Relaxed structures: I-42d CuBSe2(101) on I-4 Cu2ZnSnS4(100)

2 cells of CuBSe2(101) on 1 of Cu2ZnSnS4(100), with [010] along [010]; the film is strained by +2.3% and −2.0% in the plane and −0.4% along its normal. The learned potential PET-MAD placed the film on the substrate, for up to three pairs of terminations. DFT then relaxed up to 6 Å on each side of the interface, with the rest of the substrate held and the rest of the film rigid, and the same atoms of each slab alone.

The interface (16 B, 34 Cu, 36 S, 32 Se, 9 Sn and 9 Zn atoms), relaxed in r2SCAN+rVV10:
136
Lattice="5.3958 0 0 0 10.7689 0 0 0 56" pbc="T T F"
S 1.429 9.623 6.712
S 3.938 6.584 6.776
Sn 2.661 8.156 8.025
Cu 0.255 10.191 8.418
Zn 5.148 5.97 8.476
Cu 2.686 2.675 9.243
S 1.24 1.166 9.569
S 4.138 4.163 9.621
S 1.423 6.748 9.719
S 4.058 9.38 9.7
Cu 2.729 5.372 10.996
Cu 0.019 8.05 10.98
Zn 2.709 10.719 10.994
Sn 0.029 2.676 11.085
S 4.102 6.687 12.296
S 1.262 9.462 12.334
S 1.463 4.11 12.43
S 3.975 1.28 12.459
Cu 0 0 13.722
Cu 2.698 2.692 13.722
Zn 0 5.385 13.722
Sn 2.698 8.077 13.722
S 1.393 1.3 14.993
S 3.968 4.085 15.027
S 1.305 6.684 15.15
S 4.125 9.469 15.115
Zn 2.698 0 16.42
Sn 0 2.692 16.42
Cu 2.698 5.385 16.42
Cu 0 8.077 16.42
S 4.091 6.684 17.691
S 1.27 9.469 17.725
S 4.003 1.3 17.848
S 1.428 4.085 17.813
Cu 0 0 19.118
Cu 2.698 2.692 19.118
Zn 0 5.385 19.118
Sn 2.698 8.077 19.118
S 1.393 1.3 20.389
S 3.968 4.085 20.423
S 1.305 6.684 20.546
S 4.125 9.469 20.511
Zn 2.698 0 21.816
Sn 0 2.692 21.816
Cu 2.698 5.385 21.816
Cu 0 8.077 21.816
S 4.091 6.684 23.086
S 1.27 9.469 23.121
S 4.003 1.3 23.244
S 1.428 4.085 23.209
Cu 0 0 24.514
Cu 2.698 2.692 24.514
Zn 0 5.385 24.514
Sn 2.698 8.077 24.514
S 1.374 1.347 25.726
S 3.931 4.109 25.842
S 1.291 6.675 25.948
S 4.155 9.437 25.901
Zn 2.669 0.016 27.084
Sn 0.038 2.763 27.181
Cu 2.592 5.348 27.28
Cu 5.369 8.016 27.309
S 1.37 9.46 28.413
S 4.038 1.289 28.517
S 4.022 6.607 28.517
S 1.332 4.106 28.787
Cu 5.005 10.272 29.494
Cu 2.48 2.474 29.683
Sn 3.098 8.451 29.918
Zn 5.381 5.608 30.1
S 1.219 7.262 31.106
S 2.918 1.069 31.346
Cu 5.051 8.854 31.642
Cu 2.768 3.085 32.117
Se 3.98 5.051 32.245
Se 1.126 10.631 32.452
Cu 4.691 1.407 32.874
Cu 2.362 6.711 32.939
Se 0.879 3.146 33.695
Se 3.644 8.594 33.66
B 4.94 4.716 34.037
B 2.213 10.116 34.141
Se 0.656 6.372 34.628
Se 3.324 0.972 34.773
B 2.225 2.664 35.246
B 4.963 8.035 35.204
Se 3.596 4.208 35.587
Se 0.904 9.564 35.632
Cu 4.978 0.599 36.435
Cu 2.23 5.996 36.379
Se 3.864 7.64 36.949
Se 1.152 2.273 36.985
Cu 4.926 3.903 37.546
Cu 2.228 9.287 37.546
Se 3.593 0.301 38.34
Se 0.895 5.685 38.34
B 2.243 1.848 38.708
B 4.941 7.232 38.708
Se 3.341 3.511 39.279
Se 0.643 8.895 39.279
B 2.245 5.17 39.854
B 4.942 10.555 39.854
Se 0.893 1.336 40.218
Se 3.591 6.72 40.218
Cu 4.928 3.119 41.011
Cu 2.23 8.504 41.011
Se 1.165 4.749 41.584
Se 3.863 10.134 41.584
Cu 2.228 0.997 42.155
Cu 4.926 6.382 42.155
Se 3.593 2.78 42.949
Se 0.895 8.164 42.949
B 2.243 4.327 43.317
B 4.941 9.711 43.317
Se 0.643 0.605 43.888
Se 3.341 5.99 43.888
B 4.943 2.277 44.447
B 2.245 7.661 44.447
Se 0.884 3.821 44.825
Se 3.582 9.205 44.825
Cu 2.221 0.219 45.674
Cu 4.919 5.603 45.674
Se 3.871 1.882 46.163
Se 1.173 7.267 46.163
Cu 2.178 3.415 46.779
Cu 4.876 8.8 46.779
Se 3.489 5.249 47.554
Se 0.791 10.633 47.554
B 4.926 1.564 47.918
B 2.228 6.948 47.918
B 5.217 4.946 48.439
B 2.519 10.331 48.439
Se 0.646 3.146 48.618
Se 3.344 8.53 48.618
Se 3.525 1.03 49.309
Se 0.828 6.414 49.309

The strained slab of I-42d CuBSe2(101) alone (16 B, 16 Cu and 32 Se atoms), relaxed in r2SCAN+rVV10:
64
Lattice="5.3958 0 0 0 10.7689 0 0 0 30.24" pbc="T T F"
Se 4.212 5.206 6.55
Se 1.514 10.59 6.55
Cu 2.317 4.099 6.815
Cu 5.015 9.483 6.815
Cu 5.181 1.098 7.615
Cu 2.483 6.482 7.615
Se 0.807 3.161 8.163
Se 3.505 8.546 8.163
B 4.854 4.759 8.448
B 2.156 10.144 8.448
Se 3.312 1.025 9.029
Se 0.614 6.41 9.029
B 2.242 2.697 9.638
B 4.94 8.081 9.638
Se 3.566 4.247 10.008
Se 0.868 9.632 10.008
Cu 4.894 0.661 10.761
Cu 2.196 6.045 10.761
Se 1.158 2.268 11.362
Se 3.856 7.652 11.362
Cu 4.919 3.913 11.927
Cu 2.221 9.297 11.927
Se 3.586 0.311 12.721
Se 0.888 5.695 12.721
B 2.237 1.858 13.089
B 4.935 7.243 13.089
Se 3.334 3.521 13.659
Se 0.636 8.906 13.659
B 2.238 5.181 14.235
B 4.936 10.565 14.235
Se 0.886 1.346 14.598
Se 3.584 6.731 14.598
Cu 4.921 3.13 15.392
Cu 2.223 8.514 15.392
Se 1.159 4.76 15.965
Se 3.856 10.144 15.965
Cu 2.221 1.008 16.535
Cu 4.919 6.392 16.535
Se 3.586 2.79 17.329
Se 0.888 8.175 17.329
B 2.237 4.337 17.698
B 4.935 9.722 17.698
Se 0.636 0.616 18.268
Se 3.334 6 18.268
B 4.937 2.287 18.827
B 2.239 7.672 18.827
Se 0.878 3.831 19.206
Se 3.576 9.216 19.206
Cu 2.214 0.229 20.055
Cu 4.912 5.614 20.055
Se 3.864 1.893 20.544
Se 1.166 7.277 20.544
Cu 2.171 3.426 21.16
Cu 4.869 8.81 21.16
Se 3.483 5.259 21.934
Se 0.785 10.644 21.934
B 4.92 1.574 22.299
B 2.222 6.959 22.299
B 5.21 4.957 22.819
B 2.512 10.341 22.819
Se 0.64 3.156 22.999
Se 3.337 8.541 22.999
Se 3.519 1.04 23.69
Se 0.821 6.425 23.69

The interface (16 B, 34 Cu, 36 S, 32 Se, 9 Sn and 9 Zn atoms), relaxed in r2SCAN+rVV10:
136
Lattice="5.3958 0 0 0 10.7689 0 0 0 56" pbc="T T F"
S 1.843 4.797 6.809
S 3.369 6.274 6.913
Sn 2.123 8.341 8.023
Zn 5.387 5.524 8.199
Cu 2.264 3.329 8.399
Cu 0.347 10.395 8.789
S 1.499 1.409 9.332
S 4.068 4.079 9.485
S 4.008 9.297 9.497
S 1.252 6.74 9.707
Cu 2.706 5.37 10.802
Zn 2.773 10.751 10.795
Sn 0.036 2.68 10.887
Cu 5.345 8.118 10.95
S 4.066 6.667 12.154
S 1.294 9.521 12.164
S 4.011 1.289 12.28
S 1.458 4.083 12.263
Cu 0 0 13.559
Cu 2.698 2.692 13.559
Zn 0 5.385 13.559
Sn 2.698 8.077 13.559
S 1.393 1.3 14.83
S 3.968 4.085 14.865
S 1.305 6.684 14.987
S 4.125 9.469 14.952
Zn 2.698 0 16.257
Sn 0 2.692 16.257
Cu 2.698 5.385 16.257
Cu 0 8.077 16.257
S 4.091 6.684 17.528
S 1.27 9.469 17.562
S 4.003 1.3 17.685
S 1.428 4.085 17.65
Cu 0 0 18.955
Cu 2.698 2.692 18.955
Zn 0 5.385 18.955
Sn 2.698 8.077 18.955
S 1.393 1.3 20.226
S 3.968 4.085 20.26
S 4.125 9.469 20.348
S 1.305 6.684 20.383
Zn 2.698 0 21.653
Sn 0 2.692 21.653
Cu 2.698 5.385 21.653
Cu 0 8.077 21.653
S 4.091 6.684 22.924
S 1.428 4.085 23.046
S 1.27 9.469 22.958
S 4.003 1.3 23.081
Cu 0 0 24.351
Cu 2.698 2.692 24.351
Zn 0 5.385 24.351
Sn 2.698 8.077 24.351
S 1.367 1.336 25.596
S 3.914 4.123 25.666
S 4.146 9.467 25.745
S 1.286 6.703 25.765
Zn 2.67 0.023 26.981
Sn 5.353 2.714 27.017
Cu 2.661 5.459 27.092
Cu 0.031 8.08 27.11
S 4.061 6.739 28.335
S 1.417 9.444 28.315
S 1.296 4.167 28.417
S 3.97 1.307 28.502
Cu 5.194 10.457 29.4
Cu 2.785 2.934 29.452
Zn 5.254 5.441 29.819
Sn 3.191 8.519 29.858
S 1.325 7.089 30.836
S 3.922 3.863 31.059
Cu 4.586 9.951 31.659
Cu 2.236 5.159 31.831
Se 0.993 0.707 32.035
Cu 4.849 2.474 32.535
Se 4.063 6.413 32.51
Cu 2.03 7.594 32.984
Se 0.809 4.201 33.639
Se 3.3 9.543 33.61
B 1.897 0.356 33.877
B 4.82 5.654 34.173
Se 3.145 1.987 34.397
Se 0.452 7.394 34.7
B 2.106 3.611 35.129
B 4.718 9.09 35.142
Se 0.672 10.625 35.496
Se 3.417 5.156 35.583
Cu 4.656 1.634 36.23
Cu 2.117 6.984 36.344
Se 0.985 3.22 36.857
Se 3.665 8.669 36.888
Cu 4.741 4.899 37.451
Cu 2.043 10.283 37.451
Se 3.408 1.297 38.245
Se 0.711 6.681 38.245
B 2.059 2.844 38.613
B 4.757 8.229 38.613
Se 3.157 4.507 39.184
Se 0.459 9.891 39.184
B 4.758 0.782 39.759
B 2.06 6.167 39.759
Se 0.709 2.332 40.123
Se 3.407 7.716 40.123
Cu 4.743 4.115 40.916
Cu 2.046 9.5 40.916
Se 3.679 0.361 41.489
Se 0.981 5.745 41.489
Cu 2.043 1.994 42.06
Cu 4.741 7.378 42.06
Se 3.408 3.776 42.854
Se 0.711 9.16 42.854
B 2.059 5.323 43.222
B 4.757 10.708 43.222
Se 0.459 1.601 43.793
Se 3.157 6.986 43.793
B 4.759 3.273 44.352
B 2.061 8.658 44.352
Se 0.7 4.817 44.73
Se 3.398 10.201 44.73
Cu 2.037 1.215 45.58
Cu 4.734 6.6 45.58
Se 3.687 2.878 46.068
Se 0.989 8.263 46.068
Cu 1.994 4.411 46.684
Cu 4.691 9.796 46.684
Se 0.607 0.861 47.459
Se 3.305 6.245 47.459
B 4.742 2.56 47.824
B 2.044 7.944 47.824
B 2.335 0.558 48.344
B 5.033 5.943 48.344
Se 0.462 4.142 48.523
Se 3.16 9.527 48.523
Se 3.341 2.026 49.214
Se 0.643 7.41 49.214

The interface (16 B, 34 Cu, 36 S, 32 Se, 9 Sn and 9 Zn atoms), relaxed in r2SCAN+rVV10:
136
Lattice="5.3958 0 0 0 10.7689 0 0 0 56" pbc="T T F"
S 1.429 9.623 6.713
S 3.938 6.584 6.777
Sn 2.661 8.156 8.026
Cu 0.255 10.191 8.419
Zn 5.148 5.97 8.477
Cu 2.686 2.675 9.245
S 1.24 1.166 9.571
S 4.138 4.163 9.623
S 1.423 6.748 9.721
S 4.058 9.38 9.701
Cu 2.729 5.372 10.998
Cu 0.019 8.05 10.982
Zn 2.709 10.719 10.995
Sn 0.029 2.676 11.086
S 4.102 6.687 12.297
S 1.262 9.462 12.335
S 1.463 4.11 12.431
S 3.975 1.28 12.46
Cu 0 0 13.724
Cu 2.698 2.692 13.724
Zn 0 5.385 13.724
Sn 2.698 8.077 13.724
S 1.393 1.3 14.994
S 3.968 4.085 15.029
S 4.125 9.469 15.117
S 1.305 6.684 15.151
Zn 2.698 0 16.422
Sn 0 2.692 16.422
Cu 2.698 5.385 16.422
Cu 0 8.077 16.422
S 4.091 6.684 17.692
S 1.27 9.469 17.727
S 4.003 1.3 17.849
S 1.428 4.085 17.814
Cu 0 0 19.119
Cu 2.698 2.692 19.119
Zn 0 5.385 19.119
Sn 2.698 8.077 19.119
S 1.393 1.3 20.39
S 3.968 4.085 20.425
S 1.305 6.684 20.547
S 4.125 9.469 20.512
Zn 2.698 0 21.817
Sn 0 2.692 21.817
Cu 2.698 5.385 21.817
Cu 0 8.077 21.817
S 4.091 6.684 23.088
S 1.27 9.469 23.122
S 4.003 1.3 23.245
S 1.428 4.085 23.21
Cu 0 0 24.515
Cu 2.698 2.692 24.515
Zn 0 5.385 24.515
Sn 2.698 8.077 24.515
S 1.44 1.238 25.71
S 3.906 4.173 25.823
S 4.188 9.406 25.919
S 1.309 6.672 25.964
Sn 0.067 2.734 27.002
Zn 2.733 10.721 27.176
Cu 0.001 7.981 27.345
Cu 2.674 5.432 27.371
S 4.004 1.459 28.424
S 1.439 9.365 28.514
S 1.284 4.025 28.631
S 4.037 6.738 28.679
Cu 5.28 10.604 29.302
Cu 2.905 2.925 29.737
Zn 4.944 5.049 29.991
Sn 2.764 8.224 30.358
S 1.373 6.07 30.927
S 3.861 10.497 30.98
Se 3.636 3.866 31.83
Se 0.834 8.946 32.318
B 2.235 5.426 32.405
B 4.893 10.523 32.546
Se 0.65 1.531 32.685
Se 3.446 7.019 33.014
B 5.045 3.158 33.397
B 2.304 8.614 33.708
Se 0.957 4.716 33.893
Se 3.614 10.174 34.128
Cu 2.142 1.236 34.54
Cu 5 6.491 34.718
Se 3.92 2.786 35.165
Se 1.214 8.119 35.379
Cu 2.284 4.384 35.844
Cu 5.054 9.797 35.945
Se 0.964 0.864 36.609
Se 3.638 6.188 36.652
B 4.978 2.379 36.971
B 2.311 7.74 37.053
Se 0.69 4.036 37.587
Se 3.388 9.421 37.587
B 2.292 0.312 38.163
B 4.989 5.696 38.163
Se 3.638 1.862 38.526
Se 0.94 7.246 38.526
Cu 2.277 3.645 39.32
Cu 4.975 9.029 39.32
Se 3.91 5.275 39.893
Se 1.212 10.659 39.893
Cu 4.973 1.523 40.463
Cu 2.275 6.907 40.463
Se 0.942 3.305 41.258
Se 3.64 8.69 41.258
B 4.988 4.853 41.626
B 2.291 10.237 41.626
Se 3.388 1.131 42.196
Se 0.69 6.516 42.196
B 2.292 2.791 42.772
B 4.989 8.175 42.772
Se 3.638 4.341 43.135
Se 0.94 9.725 43.135
Cu 4.975 0.74 43.929
Cu 2.277 6.124 43.929
Se 1.21 2.382 44.494
Se 3.908 7.766 44.494
Cu 4.962 3.998 45.076
Cu 2.264 9.382 45.076
Se 3.621 0.412 45.853
Se 0.923 5.797 45.853
B 2.29 1.962 46.22
B 4.988 7.346 46.22
Se 3.373 3.639 46.804
Se 0.675 9.024 46.804
B 2.223 5.281 47.412
B 4.921 10.666 47.412
Se 0.861 1.508 47.698
Se 3.559 6.893 47.698
Cu 5.239 3.568 48.229
Cu 2.541 8.952 48.229
Cu 2.378 0.556 49.026
Cu 5.076 5.94 49.026
Se 1.566 4.82 49.305
Se 4.264 10.205 49.305

The strained slab of I-42d CuBSe2(101) alone (16 B, 16 Cu and 32 Se atoms), relaxed in r2SCAN+rVV10:
64
Lattice="5.3958 0 0 0 10.7689 0 0 0 30.24" pbc="T T F"
Se 3.572 3.63 6.565
Se 0.875 9.014 6.566
Se 0.673 1.495 7.246
Se 3.371 6.879 7.245
B 2.559 5.069 7.482
B 5.257 10.453 7.482
B 4.956 3.069 7.953
B 2.259 8.453 7.953
Se 0.806 4.773 8.304
Se 3.504 10.158 8.304
Cu 2.203 1.216 9.075
Cu 4.901 6.601 9.075
Se 3.905 2.759 9.703
Se 1.208 8.143 9.703
Cu 2.243 4.432 10.15
Cu 4.941 9.817 10.15
Se 0.921 0.821 11.036
Se 3.619 6.205 11.036
B 4.979 2.365 11.414
B 2.281 7.75 11.414
Se 0.685 4.039 11.973
Se 3.383 9.424 11.973
B 2.287 0.314 12.549
B 4.985 5.699 12.549
Se 3.633 1.864 12.912
Se 0.935 7.249 12.912
Cu 2.272 3.647 13.706
Cu 4.97 9.032 13.706
Se 3.905 5.278 14.279
Se 1.207 10.662 14.279
Cu 4.968 1.526 14.849
Cu 2.27 6.91 14.849
Se 0.937 3.308 15.644
Se 3.635 8.693 15.644
B 4.983 4.855 16.012
B 2.285 10.24 16.012
Se 3.383 1.134 16.582
Se 0.685 6.518 16.582
B 2.287 2.793 17.158
B 4.985 8.178 17.158
Se 3.633 4.343 17.521
Se 0.935 9.728 17.521
Cu 4.97 0.742 18.315
Cu 2.272 6.127 18.315
Se 1.205 2.385 18.88
Se 3.902 7.769 18.88
Cu 4.957 4 19.462
Cu 2.259 9.385 19.462
Se 3.616 0.415 20.239
Se 0.918 5.799 20.239
B 2.285 1.965 20.606
B 4.983 7.349 20.606
Se 3.368 3.642 21.191
Se 0.67 9.027 21.191
B 2.218 5.284 21.798
B 4.916 10.668 21.798
Se 0.856 1.511 22.084
Se 3.554 6.896 22.084
Cu 5.234 3.57 22.615
Cu 2.536 8.955 22.615
Cu 2.373 0.558 23.412
Cu 5.071 5.943 23.412
Se 1.561 4.823 23.691
Se 4.259 10.207 23.691
